Relaxed structures: amorphous Nb58Ti30Ge12 oxide

A learned potential made each cell by melting and quenching, and DFT then relaxed it at 0 K.

A cell of the glass, with its volume free (Ge4Nb18O71Ti9), relaxed in r2SCAN+rVV10:
102
Lattice="11.3031 0 0 0 11.3031 0 0 0 11.3031" pbc="T T T"
O 8.476 0.261 0.081
O 6.339 4.801 0.13
O 4.277 9.247 0.134
O 7.09 9.191 0.119
O 1.544 10.361 0.271
O 3.676 0.679 0.72
O 9.616 8.99 0.741
O 0.064 6.416 0.811
Ti 3.536 7.536 0.987
Nb 0.764 2.359 1.116
O 3.223 5.728 1.109
O 7.413 2.461 1.155
Nb 5.804 9.374 1.417
O 6.305 0.077 1.502
O 2.386 3.186 1.465
O 8.592 4.996 1.633
Ge 7.988 0.859 1.701
O 11.015 3.764 1.728
O 5.011 2.883 1.859
Nb 6.961 4.08 1.919
O 5.115 7.652 1.873
Nb 10.369 5.572 2.123
O 2.38 8.375 2.078
Ti 1.489 9.963 2.134
O 0.932 0.904 2.282
Nb 4.65 1.059 2.315
Nb 3.715 4.401 2.292
O 8.632 10.726 2.593
O 5.46 5.113 2.678
O 11.217 9.42 2.672
O 9.121 1.814 2.817
O 9.486 7.121 2.816
Nb 9.366 9.025 2.797
O 4.56 10.284 2.85
O 7.152 8.704 3.044
O 3.324 1.441 3.573
O 6.081 1.227 3.758
O 7.416 3.804 3.83
O 2.822 4.719 3.846
O 0.032 5.374 3.782
O 2.168 10.44 3.832
Nb 1.532 1.025 4.399
Ge 9.5 1.229 4.405
Ge 6.522 7.953 4.517
O 11.021 0.412 4.597
O 1.168 2.863 4.589
O 4.788 8.169 4.636
Ti 3.88 9.773 4.598
O 9.506 9.146 4.714
Ti 1.234 4.684 4.897
O 7.164 6.367 4.866
O 8.207 0.421 5.289
Nb 6.402 0.919 5.549
O 9.771 2.621 5.502
Nb 6.945 4.549 5.466
O 4.88 10.919 5.522
O 0.549 7.524 5.6
O 5.144 4.969 5.908
Ge 10.521 8.592 5.969
O 7.077 8.849 5.977
O 2.045 0.54 6.133
O 6.377 2.663 6.09
O 2.511 5.863 6.056
O 2.688 9.173 6.121
O 0.214 4.506 6.535
O 8.323 4.522 6.774
Nb 1.996 7.5 6.885
O 11.286 9.888 6.895
O 9.516 7.546 6.981
Nb 9.929 3.391 7.178
Ti 4.035 5.284 7.297
Ti 1.622 10.503 7.357
O 6.616 0.069 7.47
Nb 6.874 9.601 7.664
O 3.702 7.019 7.942
O 2.836 4.087 7.953
O 9.497 1.922 8.274
O 0.37 2.843 8.316
O 0.909 6.546 8.281
Ti 1.146 4.522 8.366
O 2.064 8.873 8.429
O 5.408 8.839 8.494
O 5.357 4.878 8.615
Nb 9.443 6.646 8.612
O 10.045 4.91 8.663
O 1.316 0.227 8.82
O 8.259 9.286 8.877
O 7.673 6.569 9.273
O 3.645 10.556 9.392
Nb 11.007 1.312 9.502
Nb 3.742 8.68 9.47
O 10.303 10.865 9.712
O 10.415 7.514 9.882
Nb 6.063 5.846 9.985
O 1.182 4.915 10.176
Ti 0.812 6.657 10.405
O 4.79 7.077 10.437
Ti 2.558 0.171 10.647
O 2.347 7.632 10.623
O 1.51 1.753 10.654
Nb 8.911 9.934 10.675
O 10.484 2.011 11.108

A cell of the glass, with its volume free (Ge3Nb18O69Ti9), relaxed in r2SCAN+rVV10:
99
Lattice="11.0145 0 0 0 11.0145 0 0 0 11.0145" pbc="T T T"
O 6.891 3.217 0.009
Nb 3.1 0.597 0.077
O 2.047 3.969 0.083
O 0.048 6.085 0.072
O 3.785 7.677 0.053
O 4.38 4.93 0.246
O 4.503 1.99 0.338
O 9.668 2.233 0.262
Ti 0.63 2.74 0.511
O 4.391 10.171 0.46
O 1.506 8.27 0.944
Nb 6.532 9.921 0.887
O 8.393 10.759 0.867
Nb 3.708 3.541 1.367
O 2.44 1.932 1.549
Nb 3.261 8.833 1.527
Nb 7.066 3.916 1.708
Nb 0.391 7.018 1.674
O 2.341 10.544 1.661
Nb 9.157 1.083 1.827
O 6.496 5.897 1.824
O 7.608 8.67 1.944
O 0.364 3.673 2.05
O 0.068 1.085 2.15
O 8.851 4.695 2.179
O 5.144 8.556 2.242
O 5.381 3.43 2.339
O 1.851 6.027 2.307
O 10.241 8.398 2.343
O 6.074 0.027 2.403
O 7.928 2.29 2.467
O 2.973 3.962 2.983
Nb 6.423 7.288 3.024
Ti 1.623 0.878 3.093
O 2.811 8.392 3.387
Nb 1.211 4.561 3.518
O 10.803 6.109 3.465
Ti 8.924 8.806 3.494
O 9.024 10.956 3.571
O 8.306 7.001 3.754
O 7.211 4.524 4.031
Nb 9.192 5.146 3.982
O 3.718 10.976 3.998
O 1.194 10.465 4.171
Nb 5.65 10.551 4.17
O 1.472 2.283 4.331
O 6.951 9.156 4.275
O 10.546 3.925 4.632
O 5.534 6.688 4.577
Nb 2.653 9.522 4.901
O 2.181 5.173 5.073
O 9.729 9.072 5.14
O 6.186 0.919 5.203
Ge 9.498 10.793 5.323
O 4.669 9.087 5.403
O 10.801 0.823 5.745
Nb 6.564 4.811 5.77
O 4.824 4.32 5.97
O 8.749 5.319 5.957
Nb 0.811 2.335 6.266
O 2.13 8.401 6.34
O 2.962 2.634 6.446
O 7.29 3.188 6.404
O 8.302 0.141 6.535
Ti 2.946 4.597 6.549
Nb 5.024 7.533 6.512
O 3.679 6.398 6.738
O 3.061 10.714 6.68
Ti 7.102 1.454 6.848
O 6.544 6.518 6.819
O 0.983 4.109 6.924
O 10.066 2.708 7.331
Ti 9.827 4.575 7.301
Ti 3.548 1.177 7.449
O 5.489 1.118 7.714
O 1.452 1.344 7.844
O 0.446 9.583 8.107
O 10.847 5.8 8.333
O 4.39 8.6 8.251
Nb 2.124 8.772 8.276
O 7.601 1.913 8.739
O 8.776 4.273 8.696
O 2.806 4.849 8.668
O 5.177 3.541 8.875
Ti 0.62 0.184 9.021
O 10.009 0.805 9.094
O 5.345 6.319 9.127
O 1.827 7.234 9.17
O 3.797 1.181 9.319
Ti 9.346 2.561 9.288
Ge 4.387 4.923 9.518
Nb 1.006 5.295 9.627
Nb 5.845 1.873 9.671
O 2.359 10.128 9.676
O 0.059 3.57 9.785
Ge 4.967 7.887 9.809
O 6.39 0.341 10.539
O 6.38 8.617 10.484
O 1.235 1.101 10.616

A cell of the glass, with its volume free (Ge4Nb18O71Ti9), relaxed in r2SCAN+rVV10:
102
Lattice="11.1844 0 0 0 11.1844 0 0 0 11.1844" pbc="T T T"
Ti 6.549 1.922 0.029
O 6.815 3.782 0.095
O 8.503 2.029 0.167
O 4.737 2.56 0.235
O 3.264 5.634 0.16
Ti 1.505 6.813 0.323
Nb 1.602 0.467 0.493
Nb 3.296 3.524 0.708
Ge 6.742 8.354 0.741
O 5.754 6.922 0.786
O 8.487 8.276 0.891
Nb 8.329 3.983 1.179
O 1.365 4.463 1.301
O 2.426 2.001 1.387
O 11.078 6.557 1.388
O 9.418 10.995 1.397
O 6.518 0.679 1.466
O 10.298 3.793 1.496
O 8.282 5.803 1.48
O 2.664 7.601 1.621
Nb 4.137 6.507 1.659
Nb 9.452 7.247 2.183
O 6.187 9.169 2.186
O 0.93 11.024 2.163
O 4.07 4.564 2.256
O 7.921 3.237 2.805
O 10.426 8.753 2.907
Nb 0.302 4.778 2.955
Nb 10.493 10.661 3.035
Nb 6.557 10.842 2.977
O 9.908 1.448 3.404
O 9.847 5.619 3.576
O 4.419 6.628 3.56
O 8.226 7.448 3.734
O 8.385 10.253 3.714
O 1.307 6.089 3.819
O 4.912 11.144 3.761
O 5.134 3.065 4.138
O 0.656 3.413 4.157
O 6.665 5.296 4.24
O 6.981 1.217 4.277
Nb 4.646 4.903 4.342
Nb 8.628 2.189 4.428
O 11.087 10.76 4.797
Ti 5.067 1.452 4.904
O 2.919 4.388 5.032
Nb 8.219 5.655 5.046
Ti 8.29 8.895 5.007
O 3.105 1.592 5.112
O 8.951 3.891 5.274
O 6.55 9.22 5.313
Nb 1.93 2.837 5.625
Ti 1.38 6.67 5.605
O 2.629 7.936 5.916
O 9.099 1.14 5.991
O 11.082 7.489 5.99
O 4.914 5.436 6.13
O 8.48 7.307 6.106
O 0.527 1.727 6.429
O 4.227 10.134 6.434
Ti 10.462 0.089 6.505
O 9.384 9.597 6.465
O 5.716 1.578 6.574
O 7.351 5.281 6.885
Ge 5.684 9.25 6.851
Ge 2.709 9.382 6.892
O 1.312 5.452 7.02
O 1.305 10.386 7.189
O 2.345 3.074 7.546
O 5.554 7.654 7.567
Nb 9.839 7.886 7.559
Nb 5.6 5.731 7.844
O 6.621 10.29 7.891
O 9.793 5.992 8.034
Ti 6.416 2.34 8.071
O 8.134 3.087 8.213
O 5.459 3.798 8.306
O 10.619 0.557 8.354
Ti 0.78 1.799 8.357
Nb 2.052 4.767 8.607
O 3.662 5.632 8.582
O 11.112 8.749 8.566
O 2.902 9.008 8.627
O 8.403 8.285 8.747
Nb 8.487 4.849 8.761
O 0.119 3.435 8.902
O 7.007 5.796 9.315
Ge 7.477 9.667 9.276
Nb 1.345 9.878 9.342
O 1.861 0.682 9.379
O 6.264 1.317 9.561
O 8.538 10.865 9.9
O 0.915 5.562 10.033
O 2.245 3.441 10.247
O 9.475 4.489 10.432
O 6.3 9.215 10.485
O 1.325 8.217 10.561
O 0.119 10.61 10.791
Nb 0.122 3.837 10.931
Ti 9.644 0.549 11.008
O 0.073 1.92 11.045
O 2.697 10.374 11.107

A cell of the glass, with its volume free (Ge4Nb18O71Ti9), relaxed in r2SCAN+rVV10:
102
Lattice="11.4334 0 0 0 11.4334 0 0 0 11.4334" pbc="T T T"
O 5.094 5.376 0.088
O 2.66 6.676 0.131
O 4.576 8.271 0.11
O 4.205 2.63 0.214
O 11.13 5.288 0.24
O 7.42 1.421 0.524
Nb 7.265 6.112 0.615
Nb 2.239 2.483 0.804
O 5.001 0.013 0.927
O 0.305 2.636 0.88
Ge 4.296 6.718 0.912
O 7.312 4.402 1.122
O 8.938 6.699 1.139
O 2.665 9.72 1.31
O 2.409 0.92 1.638
Nb 8.068 2.7 1.784
O 5.995 6.987 1.782
O 0.846 6.706 2.099
O 2.472 3.877 2.196
Nb 10.479 5.996 2.181
O 9.463 4.32 2.314
Nb 3.851 10.905 2.328
O 3.691 6.442 2.589
O 6.569 2.669 2.905
Nb 1.979 5.463 3.031
O 5.042 9.595 3.046
O 9.226 2.051 3.095
O 4.39 1.21 3.248
O 0.071 4.774 3.41
O 10.002 7.153 3.567
Ti 5.552 6.708 3.691
Ti 10.186 3.415 4.016
O 7.244 7.16 4.042
O 5.697 4.983 4.057
O 0.172 2.364 4.245
O 3.286 10.752 4.357
Ge 6.13 3.341 4.473
O 2.141 5.533 4.835
Ge 8.772 6.769 4.761
Ti 3.906 1.122 4.945
O 4.623 7.68 4.941
O 8.961 5.033 5.001
Nb 4.848 9.65 5.034
O 4.689 2.949 5.415
O 7.542 2.864 5.405
O 6.706 9.47 5.442
O 2.222 1.655 5.454
O 5.231 0.145 5.872
Nb 0.596 2.153 6.139
O 10.16 3.125 6.058
O 8.904 7.812 6.136
O 11.11 0.488 6.631
Ti 8.518 3.862 6.59
Ti 1.539 5.821 6.612
O 11.208 6.3 6.622
O 4.013 9.316 6.724
O 6.608 4.768 6.83
O 2.109 7.504 6.784
O 1.247 3.866 6.938
O 3.788 5.506 6.916
Nb 7.497 9.216 7.153
Ti 4.892 4.072 7.286
O 8.755 10.518 7.27
O 6.021 7.449 7.418
Nb 3.91 7.552 7.399
O 3.4 0.325 7.614
O 5.646 2.244 7.644
O 8.79 5.518 7.713
Nb 10.104 7.231 7.879
O 10.769 8.997 7.946
Nb 5.263 0.496 7.987
O 1.4 1.774 8.018
O 6.191 10.189 8.054
Nb 10.579 10.928 8.111
O 8.346 2.895 8.298
Nb 7.049 6.129 8.301
O 8.251 7.898 8.5
O 1.637 5.568 8.686
O 3.656 3.494 8.787
Nb 1.682 3.458 8.934
O 5.475 5.11 8.895
O 3.576 7.759 9.129
O 0.664 11.049 9.114
Ti 2.4 0.43 9.152
O 9.557 0.625 9.386
O 10.793 6.547 9.428
O 11.246 3.529 9.519
O 6.775 0.683 9.6
O 4.374 0.812 9.756
Nb 8.221 1.871 9.806
O 2.916 10.252 9.953
O 7.387 6.188 10.203
O 2.016 1.878 10.333
O 6.287 3.035 10.319
Ti 4.796 3.982 10.341
Nb 1.087 6.164 10.421
O 1.076 8.07 10.521
O 2.038 4.323 10.783
Nb 2.803 8.82 11.049
Ti 5.524 1.27 11.143
Ge 10.813 3.588 11.203
O 9.168 2.99 11.272

A cell of the glass, with its volume free (Ge4Nb18O71Ti9), relaxed in r2SCAN+rVV10:
102
Lattice="11.0625 0 0 0 11.0625 0 0 0 11.0625" pbc="T T T"
O 2.28 4.539 0.097
O 10.608 5.264 0.493
O 7.1 10.167 0.596
Ti 6.805 3.712 0.788
O 3.96 7.828 0.781
Nb 5.766 8.858 0.786
O 9.675 9.214 1.1
O 4.985 3.416 1.166
O 3.479 0.997 1.287
Nb 3.199 3.062 1.275
Nb 0.91 5.159 1.716
O 1.416 6.98 1.657
O 7.817 2.553 1.793
O 0.867 2.997 1.847
O 6.986 5.062 1.971
O 6.274 7.639 2.085
Nb 2.975 7.798 2.272
O 2.744 4.678 2.489
O 4.951 10.061 2.567
O 2.488 9.507 2.792
Nb 3.264 0.244 3.003
O 2.927 2.37 3.175
O 11.054 5.392 3.303
Nb 5.916 6.025 3.275
O 4.093 6.832 3.414
Ti 8.314 2.047 3.513
O 7.491 9.64 3.519
O 1.325 0.48 3.592
Nb 0.736 2.3 3.609
O 5.131 4.193 3.846
O 9.185 0.523 3.892
O 6.627 1.212 3.945
O 10.052 3.01 3.868
Nb 5.943 10.386 4.229
O 4.398 0.749 4.385
Ti 3.344 4.184 4.404
O 10.85 9.631 4.709
O 1.361 3.635 4.788
O 6.676 6.364 4.791
O 7.587 3.135 4.935
Nb 8.933 9.803 4.874
Ti 10.744 4.785 5.017
O 8.781 7.964 5.049
Ti 5.646 2.465 5.166
O 9.069 5.421 5.418
O 4.89 9.262 5.354
O 3.507 5.564 5.648
O 2.624 10.338 5.589
Ge 0.908 10.64 5.558
O 0.364 1.282 5.721
O 3.87 3.036 5.689
O 7.22 10.421 5.881
O 0.721 5.907 6.001
Ti 8.089 3.944 6.542
Ge 8.655 6.889 6.47
O 10.098 3.53 6.556
O 6.044 4.006 6.628
O 5.771 1.484 6.659
Nb 3.689 9.388 6.919
O 9.237 9.877 6.903
O 2.72 7.81 7.11
Ge 0.055 2.252 7.175
Nb 4.443 4.975 7.164
O 0.656 10.076 7.255
O 10.201 7.322 7.361
O 7.457 7.857 7.442
O 8.006 5.493 7.589
O 1.624 2.788 7.744
Nb 1.203 6.591 7.711
O 7.817 2.656 7.829
O 5.459 9.591 7.831
Nb 7.314 9.828 7.773
O 5.399 6.241 8.057
Ti 5.775 2.352 8.309
O 2.68 5.384 8.27
Nb 10.5 9.146 8.306
O 3.059 10.412 8.415
O 10.286 1.407 8.457
O 4.255 3.521 8.491
O 7.658 0.269 8.896
O 0.362 5.131 8.877
O 0.81 7.911 8.986
O 4.914 1.05 9.102
Nb 7.049 6.465 9.262
O 8.622 9.026 9.274
Nb 2.203 3.693 9.356
Ti 8.367 1.997 9.521
O 8.906 6.449 9.79
O 10.664 10.258 9.808
Ge 9.998 5.099 9.932
O 9.121 3.615 9.986
Nb 3.475 0.254 10.065
O 0.664 2.803 10.127
Ti 0.074 1.1 10.183
O 6.753 2.474 10.168
O 6.629 5.064 10.318
O 6.329 7.901 10.285
O 3.16 2.363 10.409
O 1.637 0.303 10.615
O 4.444 10.057 10.908
Nb 8.893 10.11 10.937
O 9.425 1.019 10.994
